Relaxed structures: Pm-3m RuAl(110) on P-31m Ta2N(10-10)

6 cells of RuAl(110) on 3 of Ta2N(10-10), with [1-11] along [1-210]; the film is strained by +2.3% and +1.2% in the plane and −1.0% along its normal. The learned potential PET-MAD placed the film on the substrate, for up to three pairs of terminations. DFT then relaxed up to 6 Å on each side of the interface, with the rest of the substrate held and the rest of the film rigid, and the same atoms of each slab alone.

The interface (36 Al, 27 N, 36 Ru and 54 Ta atoms), relaxed in r2SCAN+rVV10:
153
Lattice="0 5.2791 0 -14.7696 0 0 0 0 38.4" pbc="T T F"
N -12.31 2.641 6.859
N -7.387 2.641 6.859
N -2.464 2.641 6.859
Ta -11.28 0.927 7.013
Ta -6.357 0.927 7.013
Ta -1.434 0.927 7.013
Ta -13.346 4.347 7.005
Ta -8.423 4.347 7.005
Ta -3.5 4.347 7.005
N -9.847 0.001 8.318
N -4.923 0.001 8.318
N 0 0.001 8.318
Ta -13.561 1.736 8.389
Ta -8.638 1.736 8.389
Ta -3.715 1.736 8.389
Ta -11.055 3.539 8.386
Ta -6.132 3.539 8.386
Ta -1.209 3.539 8.386
Ta -11.064 0.862 9.918
Ta -6.141 0.862 9.918
Ta -1.218 0.862 9.918
N -12.307 2.643 9.912
N -7.384 2.643 9.912
N -2.461 2.643 9.912
Ta -13.561 4.417 9.918
Ta -8.638 4.417 9.918
Ta -3.715 4.417 9.918
Ta -13.549 1.767 11.445
Ta -8.626 1.767 11.445
Ta -3.703 1.767 11.445
Ta -11.067 3.51 11.443
Ta -6.143 3.51 11.443
Ta -1.22 3.51 11.443
N -12.308 5.278 11.441
N -7.385 5.278 11.441
N -2.461 5.278 11.441
Ta -11.059 0.88 12.966
Ta -6.136 0.88 12.966
Ta -1.213 0.88 12.966
N -9.846 2.64 12.966
N -4.923 2.64 12.966
N 0 2.64 12.966
Ta -13.557 4.399 12.966
Ta -8.634 4.399 12.966
Ta -3.71 4.399 12.966
N -12.316 0.005 14.484
N -2.462 0 14.505
Ta -13.557 1.771 14.49
Ta -8.629 1.754 14.478
Ta -3.702 1.761 14.496
Ta -11.064 3.525 14.478
Ta -6.136 3.508 14.49
Ta -1.221 3.518 14.496
N -7.377 5.274 14.484
Ta -11.06 0.887 15.99
Ta -6.127 0.854 16.01
Ta -1.206 0.888 16.031
N -7.38 2.628 16.008
N -2.462 2.64 16.04
N -12.314 2.652 16.008
Ta -13.566 4.425 16.01
Ta -8.633 4.392 15.99
Ta -3.717 4.391 16.031
Ta -8.661 1.752 17.506
Ta -11.033 3.527 17.506
N -9.847 0 17.57
N -0.018 0.04 17.61
Ta -3.744 1.745 17.555
Ta -13.569 1.824 17.578
Ta -6.125 3.455 17.578
Ta -1.18 3.534 17.555
N -4.905 5.239 17.61
Ta -6.352 0.815 18.946
Ta -13.342 4.465 18.946
Ta -11.138 0.946 18.988
N -7.441 2.575 18.985
N -2.462 2.639 18.969
N -12.253 2.704 18.985
Ta -8.556 4.333 18.988
Ta -1.31 0.956 19.122
Ta -3.614 4.322 19.122
Ru -9.848 0 21.108
Ru -14.701 1.663 21.071
Ru -7.381 1.974 21.096
Ru -12.313 3.305 21.096
Ru -4.994 3.616 21.071
Ru -2.463 0 21.206
Al -2.463 2.639 21.184
Al -4.915 0.947 21.307
Al -9.847 2.639 21.293
Al -0.011 4.331 21.307
Al -12.364 0.662 21.418
Al -7.331 4.617 21.418
Al -8.598 0.94 23.277
Al -1.196 0.892 23.295
Ru -11.068 1.722 23.322
Ru -3.683 1.786 23.261
Al -13.533 2.582 23.295
Al -6.162 2.696 23.295
Ru -1.242 3.492 23.261
Ru -8.627 3.556 23.322
Al -11.097 4.339 23.277
Al -3.73 4.386 23.295
Ru -6.133 0.086 23.351
Ru -13.562 5.193 23.351
Al -12.309 0.861 25.393
Al -4.896 0.906 25.4
Ru -14.767 1.745 25.374
Ru -7.382 1.774 25.384
Al -9.848 2.639 25.392
Al -2.463 2.639 25.376
Ru -12.313 3.504 25.384
Ru -4.928 3.533 25.374
Al -7.386 4.416 25.394
Al -0.03 4.372 25.4
Ru -9.848 5.279 25.36
Ru -2.463 5.279 25.355
Ru -13.541 0 27.469
Ru -6.156 0 27.469
Al -8.617 0.88 27.451
Al -1.232 0.88 27.451
Ru -11.079 1.76 27.469
Ru -3.694 1.76 27.469
Al -13.54 2.639 27.451
Al -6.155 2.639 27.451
Ru -8.618 3.52 27.469
Ru -1.233 3.52 27.469
Al -11.078 4.399 27.451
Al -3.693 4.399 27.451
Al -12.308 0.877 29.546
Al -4.923 0.877 29.546
Ru -7.385 1.757 29.51
Ru 0 1.757 29.51
Al -9.846 2.637 29.546
Al -2.461 2.637 29.546
Ru -12.308 3.517 29.51
Ru -4.923 3.517 29.51
Al -7.385 4.397 29.546
Al 0 4.397 29.546
Ru -9.847 5.276 29.51
Ru -2.462 5.276 29.51
Al -8.615 0.876 31.554
Al -1.23 0.876 31.554
Ru -11.078 1.755 31.581
Ru -3.693 1.755 31.581
Al -13.539 2.636 31.554
Al -6.154 2.636 31.554
Ru -8.617 3.515 31.581
Ru -1.232 3.515 31.581
Al -11.077 4.396 31.554
Al -3.692 4.396 31.554
Ru -13.54 5.275 31.581
Ru -6.155 5.275 31.581

The strained slab of Pm-3m RuAl(110) alone (36 Al and 36 Ru atoms), relaxed in r2SCAN+rVV10:
72
Lattice="0 5.2791 0 -14.7696 0 0 0 0 24" pbc="T T F"
Ru -7.388 1.757 6.813
Ru -0.004 1.757 6.813
Ru -12.312 3.517 6.813
Ru -4.926 3.518 6.814
Ru -9.85 5.277 6.814
Ru -2.465 5.277 6.814
Al -12.311 0.878 6.851
Al -4.927 0.879 6.851
Al -9.85 2.638 6.851
Al -2.465 2.638 6.851
Al -7.388 4.397 6.851
Al -0.004 4.397 6.851
Al -8.618 0.877 8.87
Al -1.234 0.877 8.87
Ru -11.08 1.757 8.903
Ru -3.695 1.757 8.903
Al -13.542 2.636 8.87
Al -6.157 2.636 8.87
Ru -8.619 3.516 8.903
Ru -1.234 3.516 8.904
Al -11.08 4.396 8.87
Al -3.695 4.396 8.87
Ru -13.542 5.276 8.903
Ru -6.157 5.276 8.903
Ru -7.388 1.757 10.95
Ru -0.004 1.757 10.95
Ru -12.312 3.517 10.95
Ru -4.927 3.517 10.95
Ru -9.85 5.276 10.95
Ru -2.465 5.276 10.95
Al -12.312 0.877 10.965
Al -4.927 0.877 10.965
Al -9.85 2.637 10.965
Al -2.465 2.637 10.965
Al -7.388 4.397 10.965
Al -0.004 4.397 10.965
Al -8.619 0.876 13.026
Al -1.234 0.876 13.026
Ru -11.081 1.757 13.044
Ru -3.697 1.757 13.044
Al -13.542 2.636 13.026
Al -6.157 2.636 13.026
Ru -8.62 3.517 13.044
Ru -1.235 3.517 13.044
Al -11.081 4.396 13.026
Al -3.696 4.396 13.026
Ru -13.543 5.276 13.044
Ru -6.158 5.276 13.044
Al -12.31 0.874 15.121
Al -4.925 0.874 15.121
Ru -7.387 1.754 15.085
Ru -0.003 1.754 15.085
Al -9.848 2.634 15.121
Al -2.463 2.634 15.121
Ru -12.31 3.513 15.085
Ru -4.926 3.513 15.085
Al -7.387 4.394 15.121
Al -0.002 4.394 15.121
Ru -9.849 5.273 15.085
Ru -2.464 5.273 15.085
Al -8.618 0.873 17.13
Al -1.233 0.873 17.13
Al -13.541 2.633 17.13
Al -6.156 2.633 17.13
Al -11.079 4.393 17.13
Al -3.694 4.393 17.13
Ru -11.08 1.752 17.157
Ru -3.696 1.752 17.157
Ru -8.619 3.512 17.157
Ru -1.234 3.512 17.157
Ru -13.542 5.272 17.157
Ru -6.157 5.272 17.157
